Relaxed structures from a DFT study of one added water molecule (whole or as two hydroxyls) in amorphous In2O3

They can include metastable forms and reference structures, such as a clean host or a free molecule. Learned potentials proposed many of the starting structures, and made any amorphous part.

A periodic cell (2 H, 72 In and 109 O atoms), relaxed in r2SCAN:
183
Lattice="13.4625 0 0 0 13.4625 0 0 0 13.4625" pbc="T T T"
In 5.326 3.234 0.074
In 0.7 2.898 0.231
O 11.659 6.864 0.213
O 7.28 6.994 0.191
O 12.419 9.518 0.319
O 3.105 11.354 0.409
In 7.132 0.032 0.493
O 9.562 4.657 0.611
In 4.917 10.372 0.61
O 1.053 7.091 0.678
In 12.413 0.114 0.8
O 5.452 1.195 0.825
O 12.633 4.18 0.848
In 5.307 6.775 0.752
In 8.34 10.66 0.827
O 10.92 1.69 1.013
O 0.28 11.934 1.085
O 8.27 1.611 1.32
In 10.777 8.386 1.299
O 2.491 3.418 1.445
O 6.609 4.102 1.485
O 3 0.362 1.571
In 8.108 5.787 1.646
O 3.433 6.278 1.616
O 5.834 12.021 1.693
In 12.89 6.051 1.766
In 2.614 8.234 1.828
O 8.446 12.402 1.925
O 0.092 1.742 1.957
In 2.133 11.91 2.221
In 12.923 10.179 2.325
In 9.74 0.451 2.446
In 11.787 2.955 2.478
O 4.598 9.216 2.477
O 1.54 9.889 2.465
O 9.59 7.157 2.575
In 4.803 0.221 2.723
O 6.234 6.487 2.732
O 10.699 10.029 2.734
In 2.026 1.791 2.846
In 7.804 2.923 2.824
O 12.648 7.992 2.804
O 7.808 9.795 2.826
O 11.581 13.033 2.854
In 2.782 4.846 2.956
O 0.886 5.691 3.242
O 11.825 4.866 3.46
In 6.321 8.405 3.472
O 9.792 2.218 3.614
O 8.318 4.859 3.621
In 7.087 11.677 3.587
O 1.378 13.365 3.618
O 3.664 11.792 3.712
O 6.469 0.182 3.926
O 2.552 7.968 4.06
In 9.48 8.701 4.102
O 6.287 2.968 4.17
O 3.665 1.315 4.269
O 1.879 3.369 4.328
O 12.96 11.139 4.302
In 13.023 0.169 4.424
In 10.097 5.598 4.356
In 0.496 7.634 4.373
In 10.867 11.527 4.397
O 12.497 2.283 4.475
O 4.159 5.002 4.501
In 6.29 5.063 4.464
In 3.805 9.771 4.508
O 8.941 12.463 4.502
In 0.083 4.37 4.791
O 7.744 7.881 4.954
O 5.916 10.603 5.094
O 4.995 7.993 5.218
In 2.837 13.01 5.193
O 10.66 7.285 5.337
H 8.915 12.728 5.433
In 6.579 1.473 5.548
In 10.683 2.05 5.649
O 10.104 10.033 5.644
In 3.377 6.621 5.662
O 11.401 13.303 5.671
O 1.149 6.213 5.808
In 3.273 3.021 5.87
O 10.266 4.197 6.021
O 13.261 8.703 6.111
O 2.519 10.299 6.112
In 0.441 10.735 6.175
O 0.957 12.812 6.215
O 8.569 1.869 6.385
O 6.841 4.653 6.504
In 6.604 8.604 6.519
H 8.455 10.568 6.616
O 13.052 4.103 6.718
O 4.982 2.224 6.773
In 11.198 8.675 6.831
O 3.923 12.833 6.961
O 6.735 13.385 7.022
O 1.903 1.945 7.1
O 3.808 4.817 7.108
In 5.756 11.519 7.077
In 8.582 3.875 7.312
O 7.764 10.422 7.299
O 2.98 7.52 7.515
In 11.499 5.106 7.61
In 0.724 7.253 7.63
O 11.498 1.77 7.671
O 5.105 9.636 7.75
O 9.817 12.423 7.849
In 11.792 13.028 7.791
O 12.625 11.008 7.885
In 5.53 3.897 8.047
In 1.974 13.415 8.026
In 0.107 2.567 8.05
O 12.094 7.062 8.095
In 3.003 9.631 8.109
In 8.455 0.525 8.151
O 6.892 7.541 8.226
In 5.069 0.663 8.332
O 9.6 5.364 8.431
O 10.077 8.878 8.606
O 0.062 0.326 8.814
O 1.176 5.553 8.844
In 3.181 5.852 8.87
O 1.183 8.861 8.898
O 8.978 2.469 9.002
O 2.092 11.472 9.004
O 6.316 2.09 9.08
In 9.128 10.744 9.059
O 5.423 12.169 9.229
O 12.246 3.99 9.287
O 6.972 4.716 9.442
In 8.186 6.478 9.427
O 3.343 0.745 9.521
In 5.771 8.652 9.632
In 0.158 10.428 9.737
O 4.133 4.162 9.837
In 10.866 2.592 9.858
O 8.159 12.878 9.91
In 11.193 7.673 9.954
O 0.928 2.614 10.065
O 4.292 7.02 10.203
O 4.026 9.791 10.278
O 7.441 9.868 10.37
In 3.631 11.991 10.398
O 11.295 0.737 10.589
In 2.927 2.575 10.591
In 7.578 2.757 10.574
In 0.324 4.848 10.57
O 10.215 11.222 10.736
In 13.42 0.438 10.889
O 6.78 7.186 10.925
In 5.589 5.393 11.04
O 12.296 9.095 10.957
In 6.734 11.773 10.97
O 9.526 7.008 11.119
O 12.318 6.236 11.189
O 13.166 11.775 11.306
In 3.045 8.347 11.435
O 10.188 3.68 11.548
O 1.68 6.747 11.521
In 9.676 13.125 11.519
O 2.223 12.954 11.717
O 1.372 9.512 11.891
O 8.448 1.408 12.002
O 6.633 3.807 12.021
O 5.026 12.287 12.064
O 1.498 4.099 12.189
In 7.952 8.378 12.172
In 11.412 10.635 12.282
O 3.868 2.164 12.351
In 10.643 5.532 12.404
In 13.408 7.899 12.437
O 8 12.16 12.659
O 0.073 1.149 12.778
In 1.267 11.364 12.752
O 4.51 5.266 12.882
In 3.751 0.198 13.082
In 2.429 5.674 13.19
O 10.917 12.484 13.217
In 9.456 2.709 13.302
O 9.582 9.338 13.253
O 6.715 9.765 13.283
O 3.972 8.367 13.409

A periodic cell (2 H, 72 In and 109 O atoms), relaxed in HSE06:
183
Lattice="13.4625 0 0 0 13.4625 0 0 0 13.4625" pbc="T T T"
In 5.337 3.23 0.052
In 0.683 2.906 0.245
O 11.667 6.857 0.225
O 7.244 7.028 0.222
O 12.389 9.516 0.314
O 3.133 11.342 0.419
O 9.519 4.686 0.545
In 7.106 0.015 0.551
O 1.047 7.097 0.686
In 4.915 10.342 0.674
In 12.432 0.115 0.793
O 5.447 1.202 0.834
In 5.289 6.734 0.778
In 8.313 10.667 0.83
O 12.642 4.171 0.928
O 10.934 1.697 1.023
O 0.291 11.929 1.063
O 8.283 1.611 1.28
In 10.76 8.383 1.278
O 2.464 3.388 1.484
O 6.606 4.104 1.465
O 3.008 0.344 1.573
In 8.107 5.799 1.631
O 3.412 6.257 1.623
O 5.829 12.019 1.719
In 12.9 6.056 1.779
In 2.606 8.217 1.844
O 0.095 1.711 1.945
O 8.448 12.4 1.938
In 2.13 11.899 2.215
In 12.921 10.153 2.317
In 9.753 0.453 2.408
O 1.531 9.883 2.42
In 11.811 2.936 2.502
O 4.596 9.202 2.511
O 9.578 7.165 2.554
In 4.789 0.212 2.735
O 10.705 10.001 2.732
In 7.822 2.926 2.78
O 6.233 6.473 2.751
O 12.665 7.981 2.82
O 7.773 9.799 2.817
O 11.569 13.016 2.841
In 2.018 1.772 2.851
In 2.765 4.827 2.964
O 0.884 5.684 3.261
O 11.83 4.845 3.496
In 6.313 8.388 3.485
O 9.783 2.191 3.604
O 8.325 4.852 3.594
In 7.083 11.666 3.612
O 1.366 13.35 3.613
O 3.632 11.772 3.723
O 6.439 0.155 3.947
O 6.327 2.939 4.141
O 2.541 7.982 4.066
In 9.472 8.686 4.087
O 3.644 1.296 4.26
O 1.877 3.359 4.349
O 12.956 11.125 4.295
In 13.01 0.143 4.404
In 6.278 5.015 4.439
In 10.095 5.559 4.358
In 0.499 7.635 4.386
In 10.865 11.504 4.386
O 12.493 2.252 4.471
O 4.155 5.027 4.489
In 3.806 9.772 4.533
O 8.933 12.404 4.525
In 0.089 4.371 4.806
O 7.73 7.937 4.963
O 5.903 10.622 5.122
O 4.985 8.011 5.233
In 2.827 13.004 5.19
O 10.607 7.256 5.323
In 6.591 1.466 5.542
H 8.91 12.662 5.453
In 10.684 2.029 5.64
O 10.123 10.002 5.621
In 3.374 6.628 5.662
O 11.407 13.28 5.66
O 1.148 6.231 5.816
In 3.248 3.002 5.895
O 10.265 4.169 6.024
O 13.233 8.704 6.111
O 2.5 10.276 6.12
In 0.431 10.731 6.175
O 0.971 12.801 6.215
O 8.575 1.853 6.386
O 6.841 4.621 6.48
In 6.593 8.621 6.53
H 8.453 10.57 6.626
O 4.986 2.227 6.745
O 13.054 4.106 6.724
In 11.171 8.621 6.802
O 3.921 12.837 6.95
O 6.74 13.395 7.032
O 1.893 1.93 7.104
O 3.795 4.806 7.109
In 5.757 11.53 7.091
In 8.58 3.86 7.296
O 7.772 10.435 7.314
O 2.982 7.517 7.512
O 11.515 1.754 7.645
In 11.488 5.079 7.621
In 0.713 7.263 7.63
O 5.104 9.646 7.764
In 11.813 13.046 7.782
O 12.682 11.079 7.904
O 9.844 12.423 7.88
In 5.521 3.907 8.029
In 1.969 13.404 8.028
In 8.477 0.507 8.141
In 0.113 2.572 8.057
O 12.077 7.038 8.082
In 3.006 9.629 8.106
O 6.926 7.58 8.238
In 5.063 0.664 8.309
O 9.577 5.354 8.404
O 10.134 8.915 8.6
O 0.083 0.37 8.847
O 1.174 5.62 8.877
In 3.178 5.866 8.868
O 1.174 8.889 8.854
O 8.966 2.467 8.996
O 2.12 11.476 9.016
O 6.254 2.117 9.079
In 9.144 10.742 9.068
O 5.428 12.184 9.218
O 12.229 3.963 9.279
O 6.953 4.727 9.428
In 8.182 6.465 9.425
O 3.346 0.748 9.501
In 5.781 8.66 9.638
In 0.178 10.437 9.729
O 4.131 4.186 9.827
In 10.845 2.584 9.872
In 11.214 7.69 9.948
O 8.156 12.897 9.912
O 0.999 2.741 10.021
O 4.304 7.029 10.195
O 4.042 9.793 10.295
O 7.428 9.888 10.383
In 3.65 12.003 10.395
In 7.535 2.737 10.544
O 11.282 0.719 10.552
In 2.969 2.567 10.556
In 0.316 4.835 10.558
O 10.174 11.212 10.776
In 13.367 0.394 10.907
O 6.794 7.185 10.928
In 5.577 5.402 11.03
O 12.314 9.107 10.953
In 6.739 11.796 10.973
O 9.544 7.007 11.086
O 12.345 6.262 11.182
O 13.186 11.758 11.305
O 1.719 6.792 11.542
In 3.081 8.365 11.467
In 9.667 13.133 11.518
O 10.356 3.68 11.592
O 2.243 12.94 11.732
O 8.535 1.479 11.93
O 1.392 9.516 11.905
O 6.601 3.797 11.982
O 5.039 12.372 12.02
O 1.417 4.161 12.248
In 7.916 8.389 12.188
O 3.85 2.179 12.35
In 11.43 10.651 12.274
In 10.658 5.565 12.385
In 13.431 7.906 12.431
O 7.986 12.215 12.674
O 0.057 1.172 12.754
In 1.302 11.358 12.754
O 4.504 5.266 12.881
In 3.753 0.213 13.081
In 2.424 5.697 13.186
O 10.95 12.508 13.184
In 9.51 2.724 13.281
O 9.536 9.332 13.27
O 6.693 9.811 13.271
O 3.978 8.351 13.446

A periodic cell (72 In and 108 O atoms), relaxed in r2SCAN:
180
Lattice="13.4625 0 0 0 13.4625 0 0 0 13.4625" pbc="T T T"
O 3.994 8.321 0.076
In 0.862 2.844 0.245
In 5.202 3.276 0.155
O 11.664 6.79 0.2
O 7.284 7.092 0.342
O 12.459 9.443 0.277
O 3.254 11.317 0.41
O 9.576 4.625 0.571
O 1.067 7.07 0.669
In 12.557 0.08 0.765
In 5.312 6.74 0.841
In 5 10.29 0.769
O 10.997 1.692 0.906
O 12.76 4.103 0.856
O 5.457 1.284 0.957
In 8.278 10.754 1.022
O 0.386 11.861 1.071
In 10.755 8.313 1.244
O 8.287 1.428 1.264
O 2.661 3.289 1.481
O 6.683 4.027 1.474
O 3.119 0.259 1.646
In 8.12 5.712 1.659
In 12.917 5.992 1.748
O 3.43 6.197 1.66
O 6.137 11.92 1.784
O 0.202 1.679 1.947
In 2.63 8.147 1.886
In 9.822 0.392 2.233
In 2.228 11.832 2.232
In 12.979 10.072 2.288
In 11.867 2.884 2.445
O 1.602 9.829 2.483
O 9.617 7.059 2.586
O 4.686 9.104 2.561
O 10.779 9.882 2.659
O 11.683 13.05 2.737
In 4.976 0.174 2.769
In 7.85 2.796 2.786
O 6.225 6.342 2.804
O 12.725 7.91 2.793
In 2.124 1.674 2.898
O 7.781 9.66 2.865
O 8.975 12.066 2.908
In 2.81 4.746 2.985
O 0.918 5.592 3.225
O 11.846 4.792 3.44
O 9.82 2.11 3.518
O 8.344 4.742 3.622
In 6.36 8.228 3.591
O 1.436 13.251 3.648
In 7.021 11.501 3.742
O 3.79 11.709 3.704
O 6.578 0.029 4.088
O 6.313 2.808 4.12
O 2.601 7.888 4.104
In 9.521 8.623 4.09
In 10.772 11.514 4.139
O 12.919 11.132 4.211
O 3.739 1.191 4.326
O 1.895 3.266 4.345
In 10.117 5.54 4.332
In 13.034 0.078 4.386
In 0.532 7.532 4.374
O 12.507 2.199 4.453
In 6.308 4.89 4.466
In 3.873 9.689 4.547
O 4.173 4.879 4.552
In 0.095 4.288 4.785
O 7.815 7.835 5.043
In 2.886 12.857 5.224
O 10.696 7.216 5.347
O 5.044 7.95 5.335
O 5.912 10.523 5.254
O 10.184 10.049 5.491
O 11.277 13.216 5.521
In 6.577 1.419 5.622
In 10.647 1.966 5.579
In 3.432 6.535 5.702
O 1.154 6.114 5.801
In 3.268 2.962 5.912
O 10.25 4.126 5.992
O 2.478 10.363 5.994
O 13.276 8.651 6.066
In 0.366 10.7 6.068
O 0.903 12.778 6.218
O 8.581 1.796 6.384
O 6.816 4.531 6.508
In 6.733 8.694 6.611
O 13.023 4.056 6.707
O 4.976 2.203 6.816
In 11.201 8.697 6.779
O 3.906 12.775 7.046
O 1.877 1.91 7.127
O 3.78 4.809 7.176
O 6.695 13.404 7.166
In 8.575 3.795 7.287
In 5.808 11.466 7.302
O 2.907 7.485 7.486
O 11.482 1.679 7.613
In 11.458 5.081 7.563
In 0.688 7.179 7.605
O 7.587 10.397 7.565
In 11.815 12.951 7.648
O 12.621 10.945 7.826
In 2.878 9.604 7.946
O 4.938 9.611 7.918
In 0.064 2.514 8.033
O 9.883 12.398 7.979
In 1.952 13.374 8.035
In 5.487 3.901 8.099
O 12.073 7.02 8.06
In 8.475 0.403 8.194
O 6.86 7.499 8.273
In 5.041 0.657 8.412
O 9.567 5.273 8.438
O 10.102 8.842 8.558
O 0.022 0.266 8.81
O 1.129 8.844 8.831
O 1.155 5.527 8.871
In 3.149 5.908 8.941
O 8.883 2.376 9.005
In 9.091 10.677 9.022
O 2.124 11.397 9.021
O 6.112 2.164 9.24
O 12.198 3.936 9.249
In 8.186 6.457 9.45
O 5.458 12.189 9.386
O 3.276 0.737 9.54
O 6.95 4.715 9.484
In 5.803 8.67 9.689
In 0.156 10.421 9.722
In 10.785 2.579 9.805
O 4.072 4.227 9.914
In 11.217 7.665 9.919
O 8.142 12.79 10.031
O 0.886 2.581 10.076
O 4.3 7.108 10.214
In 3.674 11.928 10.391
O 7.537 9.768 10.477
In 2.915 2.571 10.602
In 7.524 2.799 10.587
In 0.283 4.754 10.552
O 11.26 0.836 10.746
O 10.245 11.151 10.731
O 4.397 9.942 10.817
In 13.349 0.454 10.873
O 12.328 9.068 10.941
O 6.805 7.144 11.009
In 5.58 5.4 11.077
O 9.556 7.012 11.105
O 12.335 6.195 11.168
In 6.78 11.588 11.163
O 13.218 11.782 11.301
O 10.054 3.686 11.475
O 1.763 6.809 11.51
In 3.161 8.413 11.54
In 9.717 13.047 11.522
O 2.405 12.841 11.75
O 1.421 9.517 11.835
O 8.362 1.393 12.008
O 6.54 3.763 12.073
O 1.516 4.113 12.183
In 7.954 8.407 12.236
O 5.466 12.828 12.216
In 10.619 5.523 12.346
In 11.425 10.597 12.299
O 3.754 2.183 12.429
In 13.46 7.878 12.394
In 1.344 11.333 12.742
O 0.284 1.067 12.768
O 4.511 5.294 12.922
O 8.219 12.199 12.92
In 3.769 0.212 13.137
In 2.436 5.708 13.164
O 6.725 9.938 13.187
O 11.013 12.477 13.235
In 9.479 2.686 13.264
In 7.002 0.329 13.417
O 9.526 9.391 13.355

A periodic cell (2 H, 72 In and 109 O atoms), relaxed in r2SCAN:
183
Lattice="13.4625 0 0 0 13.4625 0 0 0 13.4625" pbc="T T T"
In 5.416 3.228 0.067
O 4.064 8.331 0.093
O 11.78 6.846 0.23
O 7.327 6.978 0.164
In 0.699 2.913 0.275
O 12.491 9.508 0.293
O 3.11 11.218 0.469
In 7.016 13.444 0.463
O 9.632 4.544 0.68
O 1.129 7.137 0.67
O 12.541 4.2 0.826
In 5.387 6.664 0.809
In 4.925 10.293 0.821
In 12.395 0.095 0.888
O 5.41 1.27 0.935
In 8.456 10.617 0.888
O 10.876 1.606 1.059
O 0.292 11.934 1.136
In 10.848 8.366 1.247
O 8.197 1.568 1.284
O 6.675 4.205 1.409
O 2.482 3.296 1.504
O 2.962 0.317 1.626
In 8.231 5.815 1.615
O 3.481 6.201 1.615
O 5.792 12.027 1.732
In 12.983 6.07 1.792
In 2.635 8.185 1.898
O 8.409 12.392 1.914
O 0.047 1.777 1.971
In 12.916 10.197 2.347
In 2.143 11.869 2.276
In 9.662 0.434 2.513
In 11.725 2.891 2.535
O 9.637 7.175 2.493
O 1.522 9.852 2.543
O 4.58 9.19 2.605
In 7.824 2.962 2.74
O 10.682 10.039 2.653
In 4.778 0.241 2.794
O 6.3 6.505 2.76
O 12.652 8.001 2.804
O 7.777 9.779 2.808
In 1.948 1.735 2.926
In 2.815 4.761 2.946
O 11.527 13.032 2.943
O 0.953 5.676 3.206
O 11.879 4.8 3.495
O 9.782 2.263 3.58
O 8.356 4.871 3.594
In 6.322 8.398 3.557
In 7.11 11.693 3.61
O 1.298 13.32 3.676
O 3.666 11.798 3.763
O 6.494 0.222 3.911
O 6.262 3.01 4.044
O 2.568 7.941 4.094
In 9.51 8.641 4.051
O 3.621 1.29 4.334
O 1.874 3.364 4.367
In 10.128 5.443 4.432
In 0.496 7.672 4.367
O 12.902 11.158 4.385
In 10.786 11.487 4.385
O 12.476 2.162 4.533
O 4.195 4.981 4.499
In 6.342 5.077 4.452
In 12.953 0.044 4.61
In 3.8 9.778 4.596
O 8.897 12.423 4.566
In 0.103 4.387 4.83
O 7.786 7.917 4.99
O 5.924 10.62 5.129
In 2.761 12.971 5.243
O 10.67 7.193 5.252
O 5.032 8.05 5.308
In 6.625 1.598 5.482
In 3.42 6.599 5.62
O 10.171 9.929 5.604
In 10.709 2.008 5.72
O 1.022 6.184 5.744
In 3.283 3.009 5.891
O 11.242 13.221 5.891
O 10.285 4.104 6.094
O 13.163 8.708 6.076
O 2.451 10.386 6.104
O 8.641 1.721 6.273
In 0.324 10.72 6.326
O 0.901 12.795 6.31
O 6.921 4.584 6.452
In 6.758 8.91 6.497
In 8.703 12.891 6.566
O 5.081 2.359 6.769
O 13.112 4.029 6.766
In 11.117 8.501 6.798
O 6.67 13.457 6.901
O 3.895 12.865 6.991
O 1.998 1.857 7.1
In 5.705 11.595 7.139
O 3.736 4.893 7.15
O 2.818 7.553 7.319
In 8.594 3.781 7.421
O 7.711 10.744 7.36
In 0.634 7.252 7.54
In 11.549 4.969 7.702
O 11.55 1.789 7.758
O 5.028 9.755 7.826
In 5.497 4.122 8.017
In 0.262 2.563 8.126
O 12.055 6.975 8.101
In 2.961 9.559 8.05
O 12.642 11.212 8.09
In 11.711 13.135 8.142
In 1.996 13.319 8.103
In 5.071 0.772 8.228
O 6.969 7.751 8.17
O 9.676 12.523 8.311
O 9.644 5.373 8.4
O 10.075 8.756 8.589
O 1.014 9.017 8.595
O 1.167 5.752 8.887
In 3.151 6.153 8.933
O 0.19 0.462 8.97
In 9.077 10.533 9.013
O 8.892 2.552 9.091
O 2.286 11.398 9.165
H 8.418 13.258 9.205
O 7.013 4.805 9.3
In 8.206 6.565 9.281
O 5.592 12.351 9.252
O 12.32 3.862 9.375
O 3.373 0.682 9.528
O 5.594 2.357 9.465
In 5.809 8.791 9.596
H 6.808 12.901 9.577
O 3.882 7.966 9.718
In 10.813 2.491 9.845
In 0.234 10.418 9.824
O 1.387 2.95 9.927
O 4.2 4.642 9.93
O 7.715 13.39 9.896
In 11.205 7.546 10.003
O 11.309 0.533 10.419
In 3.387 2.656 10.377
O 7.536 9.798 10.429
In 7.422 2.196 10.488
In 0.438 4.797 10.532
In 3.806 12.186 10.49
O 10.094 11.18 10.736
O 6.561 7.19 10.89
O 12.317 9.034 10.949
In 13.431 0.346 11.003
O 9.402 7.092 10.963
O 4.643 10.223 11.04
In 5.912 5.213 11.098
O 12.431 6.189 11.238
O 13.173 11.739 11.384
O 1.967 6.9 11.528
In 3.254 8.615 11.6
In 6.521 11.227 11.579
In 9.741 13.041 11.614
O 10.629 3.409 11.741
O 1.43 9.596 11.752
O 2.277 12.972 11.825
O 8.581 1.28 12
O 6.817 3.531 11.976
In 8 8.259 12.111
O 5.282 12.834 12.149
In 11.398 10.548 12.245
O 3.861 2.329 12.349
O 1.311 4.302 12.377
In 0.069 7.887 12.393
In 11.21 5.105 12.732
O 8.062 12.107 12.701
O 0.019 1.171 12.818
In 1.307 11.362 12.811
O 4.658 5.242 12.85
In 3.722 0.396 13.149
In 2.555 5.736 13.144
O 9.607 9.296 13.225
O 10.98 12.396 13.234
In 9.422 2.64 13.299
O 6.722 9.828 13.27

A periodic cell (2 H, 72 In and 109 O atoms), relaxed in HSE06:
183
Lattice="13.4625 0 0 0 13.4625 0 0 0 13.4625" pbc="T T T"
In 5.451 3.227 0.031
O 4.069 8.326 0.102
O 7.313 7 0.171
In 0.674 2.926 0.28
O 11.789 6.849 0.259
O 12.461 9.509 0.3
O 3.09 11.155 0.517
In 6.991 13.42 0.526
O 9.613 4.554 0.617
O 1.125 7.149 0.692
In 5.378 6.659 0.799
In 12.425 0.092 0.887
O 5.413 1.281 0.938
O 12.546 4.215 0.876
In 4.918 10.287 0.851
In 8.415 10.613 0.903
O 10.911 1.612 1.062
O 0.296 11.919 1.129
O 8.221 1.558 1.222
In 10.825 8.378 1.224
O 6.7 4.191 1.382
O 2.438 3.296 1.524
O 2.969 0.301 1.621
In 8.236 5.817 1.59
O 3.47 6.192 1.605
In 12.993 6.094 1.818
O 5.779 12.026 1.751
In 2.636 8.188 1.902
O 8.409 12.386 1.941
O 0.048 1.767 1.966
In 2.129 11.854 2.288
In 12.905 10.175 2.354
In 9.687 0.431 2.456
O 9.61 7.205 2.455
In 11.746 2.867 2.574
O 4.58 9.184 2.623
O 1.501 9.838 2.562
In 7.858 2.955 2.69
O 10.687 10.017 2.663
In 4.76 0.233 2.799
O 6.296 6.49 2.751
O 12.661 7.995 2.844
O 7.731 9.79 2.802
In 1.941 1.728 2.92
In 2.8 4.764 2.946
O 11.513 13.008 2.931
O 0.954 5.681 3.227
O 9.769 2.238 3.545
O 11.887 4.768 3.537
O 8.374 4.869 3.562
In 6.317 8.375 3.555
In 7.104 11.683 3.643
O 1.288 13.318 3.668
O 3.636 11.788 3.78
O 6.459 0.194 3.923
O 6.314 2.974 4.007
In 9.517 8.611 4.046
O 2.579 7.936 4.097
O 3.594 1.286 4.317
O 1.867 3.368 4.377
In 6.338 5.024 4.404
In 0.52 7.7 4.386
O 12.886 11.155 4.389
In 10.769 11.473 4.388
O 12.443 2.105 4.536
O 4.2 5.008 4.47
In 10.13 5.386 4.456
In 12.942 0.013 4.597
In 3.805 9.78 4.609
O 8.877 12.364 4.619
In 0.123 4.426 4.856
O 7.776 7.972 4.989
O 5.905 10.639 5.167
In 2.753 12.984 5.238
O 10.623 7.15 5.26
O 5.033 8.069 5.313
In 6.641 1.583 5.47
In 3.443 6.61 5.617
O 10.196 9.887 5.578
In 10.706 1.96 5.74
O 1.011 6.211 5.761
In 3.253 2.99 5.902
O 11.255 13.194 5.89
O 10.287 4.058 6.102
O 13.163 8.714 6.096
O 2.433 10.344 6.108
O 8.643 1.687 6.274
In 0.321 10.728 6.32
O 0.918 12.788 6.303
O 6.918 4.543 6.41
In 6.754 8.942 6.498
In 8.667 12.851 6.597
O 5.067 2.346 6.725
O 13.098 4.03 6.769
In 11.115 8.468 6.782
O 6.65 13.455 6.895
O 3.873 12.87 6.987
O 1.978 1.857 7.11
O 3.743 4.881 7.131
In 5.684 11.602 7.165
O 2.833 7.54 7.323
In 8.592 3.792 7.396
O 7.702 10.765 7.389
In 0.636 7.261 7.559
In 11.534 4.965 7.71
O 11.563 1.765 7.764
O 5.016 9.764 7.85
In 5.497 4.101 7.98
In 2.959 9.555 8.041
In 0.249 2.561 8.13
O 12.054 6.964 8.106
O 12.698 11.242 8.104
In 11.715 13.127 8.134
In 1.985 13.318 8.11
In 5.05 0.781 8.207
O 7.014 7.823 8.183
O 9.615 5.417 8.325
O 9.684 12.51 8.315
O 10.15 8.819 8.585
O 1.04 9.005 8.627
O 1.176 5.793 8.924
In 3.16 6.141 8.917
O 0.199 0.475 8.995
In 9.077 10.529 9.033
O 8.914 2.628 9.09
O 2.298 11.404 9.166
O 5.571 12.383 9.243
H 8.412 13.255 9.209
O 6.971 4.848 9.256
In 8.193 6.568 9.268
O 5.624 2.362 9.406
O 12.302 3.862 9.365
O 3.37 0.703 9.521
In 5.808 8.795 9.607
H 6.804 12.928 9.568
O 3.91 7.92 9.75
In 0.264 10.422 9.83
In 10.812 2.485 9.866
O 1.387 2.997 9.906
O 4.185 4.623 9.913
O 7.7 13.41 9.877
In 11.219 7.578 10.003
O 11.303 0.528 10.41
In 7.431 2.208 10.448
In 3.365 2.66 10.373
In 0.416 4.806 10.528
O 7.524 9.816 10.453
In 3.815 12.192 10.486
O 10.077 11.182 10.766
O 9.397 7.142 10.913
O 6.574 7.182 10.885
In 13.372 0.334 11.01
O 12.333 9.046 10.964
O 4.645 10.22 11.029
In 5.883 5.22 11.063
O 12.427 6.206 11.25
O 13.198 11.735 11.387
O 1.96 6.931 11.574
In 3.26 8.619 11.604
In 6.511 11.229 11.608
In 9.739 13.041 11.623
O 10.749 3.403 11.765
O 1.444 9.608 11.766
O 2.327 12.952 11.849
O 8.695 1.35 11.89
O 6.789 3.535 11.913
In 7.997 8.257 12.104
In 11.414 10.567 12.245
O 5.267 12.818 12.161
O 3.881 2.333 12.332
O 1.276 4.324 12.39
In 0.083 7.898 12.405
O 8.042 12.153 12.721
O 0.048 1.167 12.814
In 11.252 5.109 12.763
O 4.658 5.243 12.842
In 1.337 11.371 12.815
In 3.735 0.418 13.148
In 2.545 5.74 13.148
O 9.572 9.313 13.235
O 11.013 12.424 13.21
In 9.493 2.632 13.274
O 6.701 9.852 13.282
